Relaxed surfaces of Ni5Al6 (Cmcm)

Miller indices refer to the conventional cell with roughly a = 4.0 Å, b = 12.1 Å, c = 11.4 Å. A slab's termination, or an adsorbate's site, needn't be the most stable one. Unless it was free, the lattice is the bulk crystal's, which may come from another functional.

A (134) slab (60 Al and 50 Ni atoms), relaxed in r2SCAN:
110
Lattice="8.5574 0 0 2.9486 16.0332 0 0 0 22.1187" pbc="T T F"
Al 4.195 3.896 6.923
Al 7.135 7.826 6.949
Al 7.089 11.872 6.911
Al 1.426 3.824 6.991
Al 7.076 3.798 7.001
Al 4.3 7.871 6.97
Al 9.991 11.846 7.041
Al 4.31 11.873 7.009
Al 4.327 15.89 6.989
Al 7.183 15.86 6.951
Ni 5.552 1.866 7.122
Ni 8.497 5.751 7.087
Al 9.846 7.859 7.105
Ni 8.462 9.894 7.125
Ni 8.534 13.82 7.098
Al 9.923 15.873 7.09
Ni 2.89 1.842 7.183
Ni 5.687 5.839 7.169
Ni 2.82 5.944 7.165
Ni 5.788 9.843 7.175
Ni 2.875 13.881 7.159
Ni 5.747 13.892 7.199
Al 4.211 9.873 8.94
Al 7.088 1.788 8.97
Al 1.304 1.864 8.953
Ni 5.655 3.778 9.036
Al 1.349 5.868 9.029
Al 9.971 9.83 8.965
Al 9.941 13.899 9.036
Al 4.269 1.768 9.093
Ni 2.816 3.834 9.112
Ni 8.49 3.88 9.123
Al 4.289 5.814 9.093
Al 7.092 5.907 9.088
Ni 2.88 7.826 9.082
Ni 5.625 7.888 9.055
Al 7.18 9.776 9.097
Ni 5.73 11.799 9.051
Ni 2.837 11.899 9.127
Ni 8.544 11.85 9.116
Al 4.344 13.831 9.114
Al 7.149 13.904 9.096
Ni 2.932 15.826 9.088
Ni 5.673 15.902 9.055
Ni 2.765 1.765 11.011
Al 7.028 3.883 11.042
Ni 2.746 5.867 11.029
Al 7.085 7.798 11.022
Al 9.89 7.866 10.978
Ni 2.826 9.791 10.973
Ni 2.795 13.881 11.034
Al 7.145 15.803 11.016
Al 9.948 15.889 10.992
Ni 8.485 1.825 11.059
Ni 5.648 1.885 11.108
Al 1.414 3.793 11.127
Al 4.217 3.88 11.103
Ni 8.567 5.802 11.085
Al 4.295 7.781 11.059
Ni 5.681 9.841 11.059
Ni 8.536 9.892 11.145
Al 10.029 11.817 11.141
Al 4.277 11.885 11.096
Al 7.066 11.902 11.06
Ni 8.616 13.816 11.09
Al 4.334 15.8 11.077
Al 4.144 1.882 13.026
Ni 8.43 3.857 13.031
Al 4.212 5.779 13.023
Al 7.017 5.852 13.004
Ni 2.818 7.833 13.002
Ni 8.524 7.784 12.992
Al 4.182 9.907 13.022
Ni 8.481 11.856 13.037
Al 4.27 13.776 13.031
Al 7.073 13.869 13.026
Ni 8.546 15.849 13.006
Ni 11.429 15.803 12.996
Al 1.325 1.862 13.148
Ni 5.689 3.781 13.063
Al 1.421 5.784 13.083
Ni 5.632 7.884 13.068
Ni 5.737 11.795 13.063
Al 10.013 13.815 13.09
Ni 5.707 15.904 13.082
Al 7.109 1.786 13.166
Al 7.151 9.809 13.178
Al 9.948 9.853 13.153
Ni 5.523 1.808 14.936
Ni 5.615 5.791 14.92
Ni 5.574 9.84 14.943
Ni 5.675 13.844 14.95
Ni 2.861 1.783 14.997
Al 1.438 3.809 15.029
Ni 8.486 5.802 14.959
Ni 2.827 5.863 15.021
Ni 2.9 9.789 14.994
Al 10.073 11.824 15.013
Ni 8.542 13.739 14.954
Ni 2.864 13.932 15.032
Al 7.034 3.793 15.13
Al 7.051 7.81 15.11
Al 9.928 7.836 15.078
Al 7.061 11.812 15.149
Al 4.285 15.885 15.118
Al 9.936 15.859 15.128
Al 4.178 3.823 15.167
Al 4.273 7.811 15.208
Al 4.227 11.857 15.17
Al 7.167 15.786 15.196

A (134) slab with H2O added as an adsorbate (60 Al, 2 H, 50 Ni and 1 O atoms), relaxed in r2SCAN with the first 66 atoms held:
113
Lattice="8.5574 0 0 2.9486 16.0332 0 0 0 22.1187" pbc="T T F"
Al 1.426 3.824 5.741
Al 4.195 3.896 5.673
Al 7.135 7.826 5.699
Al 4.3 7.871 5.72
Al 7.089 11.872 5.661
Al 4.327 15.89 5.739
Al 7.183 15.86 5.701
Al 7.076 3.798 5.751
Ni 8.497 5.751 5.837
Al 9.991 11.846 5.791
Al 4.31 11.873 5.759
Ni 8.534 13.82 5.848
Al 9.923 15.873 5.84
Ni 2.89 1.842 5.933
Ni 5.552 1.866 5.872
Ni 5.687 5.839 5.919
Ni 2.82 5.944 5.915
Al 9.846 7.859 5.855
Ni 5.788 9.843 5.925
Ni 8.462 9.894 5.875
Ni 2.875 13.881 5.909
Ni 5.747 13.892 5.949
Al 7.088 1.788 7.72
Al 1.304 1.864 7.703
Al 9.971 9.83 7.715
Al 4.211 9.873 7.69
Al 4.269 1.768 7.843
Ni 5.655 3.778 7.786
Al 4.289 5.814 7.843
Al 1.349 5.868 7.779
Al 7.092 5.907 7.838
Ni 2.88 7.826 7.832
Ni 5.625 7.888 7.805
Al 7.18 9.776 7.847
Ni 5.73 11.799 7.801
Al 7.149 13.904 7.846
Al 9.941 13.899 7.786
Ni 2.932 15.826 7.838
Ni 5.673 15.902 7.805
Ni 2.816 3.834 7.862
Ni 8.49 3.88 7.873
Ni 2.837 11.899 7.877
Ni 8.544 11.85 7.866
Al 4.344 13.831 7.864
Al 9.89 7.866 9.728
Ni 2.826 9.791 9.723
Al 9.948 15.889 9.742
Ni 2.765 1.765 9.761
Ni 8.485 1.825 9.809
Al 7.028 3.883 9.792
Ni 8.567 5.802 9.835
Ni 2.746 5.867 9.779
Al 4.295 7.781 9.809
Al 7.085 7.798 9.772
Ni 5.681 9.841 9.809
Al 4.277 11.885 9.846
Al 7.066 11.902 9.81
Ni 8.616 13.816 9.84
Ni 2.795 13.881 9.784
Al 4.334 15.8 9.827
Al 7.145 15.803 9.766
Ni 5.648 1.885 9.858
Al 1.414 3.793 9.877
Al 4.217 3.88 9.853
Ni 8.536 9.892 9.895
Al 10.029 11.817 9.891
Al 7.021 5.861 11.747
Ni 8.528 7.799 11.732
Ni 8.535 15.846 11.745
Ni 11.427 15.8 11.746
Al 4.124 1.888 11.761
Ni 5.704 3.774 11.843
Ni 8.429 3.858 11.817
Al 1.428 5.808 11.814
Al 4.217 5.78 11.762
Ni 2.825 7.845 11.751
Ni 5.634 7.889 11.814
Al 4.185 9.911 11.771
Ni 5.733 11.798 11.811
Ni 8.482 11.855 11.785
Al 4.266 13.776 11.778
Al 10.01 13.815 11.838
Al 7.069 13.866 11.772
Ni 5.707 15.904 11.832
Al 7.11 1.784 11.926
Al 1.316 1.853 11.896
Al 7.15 9.815 11.927
Al 9.951 9.86 11.901
Ni 5.478 1.773 13.655
Al 1.505 3.851 13.699
Ni 5.621 5.806 13.658
Ni 8.502 5.834 13.679
Ni 2.902 9.798 13.747
Ni 5.574 9.847 13.693
Ni 8.535 13.727 13.697
Ni 5.667 13.841 13.694
Ni 2.85 1.789 13.752
Ni 2.846 5.886 13.755
Al 9.932 7.851 13.82
Al 10.069 11.823 13.765
Ni 2.861 13.927 13.783
Al 4.195 3.831 13.906
Al 7.046 3.853 13.943
Al 7.056 7.817 13.856
Al 7.057 11.812 13.892
Al 4.226 11.859 13.925
Al 7.152 15.772 13.948
Al 9.911 15.835 13.862
Al 4.279 15.885 13.865
Al 4.284 7.826 13.957
H 7.055 2.133 15.647
O 7.398 3.053 15.718
H 8.324 3.004 16.007

A (134) slab with NH3 added as an adsorbate (60 Al, 3 H, 1 N and 50 Ni atoms), relaxed in r2SCAN with the first 66 atoms held:
114
Lattice="8.5574 0 0 2.9486 16.0332 0 0 0 22.1187" pbc="T T F"
Al 1.426 3.824 5.741
Al 4.195 3.896 5.673
Al 7.135 7.826 5.699
Al 4.3 7.871 5.72
Al 7.089 11.872 5.661
Al 4.327 15.89 5.739
Al 7.183 15.86 5.701
Al 7.076 3.798 5.751
Ni 8.497 5.751 5.837
Al 9.991 11.846 5.791
Al 4.31 11.873 5.759
Ni 8.534 13.82 5.848
Al 9.923 15.873 5.84
Ni 2.89 1.842 5.933
Ni 5.552 1.866 5.872
Ni 5.687 5.839 5.919
Ni 2.82 5.944 5.915
Al 9.846 7.859 5.855
Ni 5.788 9.843 5.925
Ni 8.462 9.894 5.875
Ni 2.875 13.881 5.909
Ni 5.747 13.892 5.949
Al 7.088 1.788 7.72
Al 1.304 1.864 7.703
Al 9.971 9.83 7.715
Al 4.211 9.873 7.69
Al 4.269 1.768 7.843
Ni 5.655 3.778 7.786
Al 4.289 5.814 7.843
Al 1.349 5.868 7.779
Al 7.092 5.907 7.838
Ni 2.88 7.826 7.832
Ni 5.625 7.888 7.805
Al 7.18 9.776 7.847
Ni 5.73 11.799 7.801
Al 7.149 13.904 7.846
Al 9.941 13.899 7.786
Ni 2.932 15.826 7.838
Ni 5.673 15.902 7.805
Ni 2.816 3.834 7.862
Ni 8.49 3.88 7.873
Ni 2.837 11.899 7.877
Ni 8.544 11.85 7.866
Al 4.344 13.831 7.864
Al 9.89 7.866 9.728
Ni 2.826 9.791 9.723
Al 9.948 15.889 9.742
Ni 2.765 1.765 9.761
Ni 8.485 1.825 9.809
Al 7.028 3.883 9.792
Ni 8.567 5.802 9.835
Ni 2.746 5.867 9.779
Al 4.295 7.781 9.809
Al 7.085 7.798 9.772
Ni 5.681 9.841 9.809
Al 4.277 11.885 9.846
Al 7.066 11.902 9.81
Ni 8.616 13.816 9.84
Ni 2.795 13.881 9.784
Al 4.334 15.8 9.827
Al 7.145 15.803 9.766
Ni 5.648 1.885 9.858
Al 1.414 3.793 9.877
Al 4.217 3.88 9.853
Ni 8.536 9.892 9.895
Al 10.029 11.817 9.891
Al 7.021 5.861 11.747
Ni 8.527 7.802 11.728
Ni 8.535 15.847 11.744
Ni 11.429 15.798 11.743
Al 4.123 1.888 11.759
Ni 5.703 3.776 11.843
Ni 8.429 3.857 11.824
Al 1.428 5.812 11.811
Al 4.217 5.782 11.762
Ni 2.825 7.847 11.752
Ni 5.635 7.89 11.814
Al 4.185 9.911 11.772
Ni 5.734 11.798 11.811
Ni 8.482 11.856 11.785
Al 4.266 13.775 11.778
Al 10.01 13.815 11.838
Al 7.07 13.866 11.774
Ni 5.707 15.904 11.832
Al 7.11 1.782 11.927
Al 1.318 1.852 11.895
Al 7.151 9.816 11.928
Al 9.951 9.861 11.901
Ni 5.472 1.776 13.65
Al 1.506 3.853 13.692
Ni 5.625 5.802 13.659
Ni 8.503 5.838 13.671
Ni 2.902 9.797 13.748
Ni 5.575 9.846 13.694
Ni 8.538 13.729 13.7
Ni 5.666 13.841 13.695
Ni 2.851 1.791 13.754
Ni 2.842 5.888 13.754
Al 9.929 7.853 13.819
Al 10.07 11.823 13.765
Ni 2.861 13.928 13.783
Al 4.188 3.836 13.895
Al 7.042 3.827 13.945
Al 7.055 7.816 13.856
Al 7.058 11.813 13.892
Al 4.227 11.859 13.924
Al 7.152 15.772 13.948
Al 9.914 15.838 13.856
Al 4.279 15.886 13.865
Al 4.285 7.823 13.954
H 8.198 2.488 15.836
N 7.447 3.179 15.836
H 6.624 2.72 16.223
H 7.721 3.943 16.45
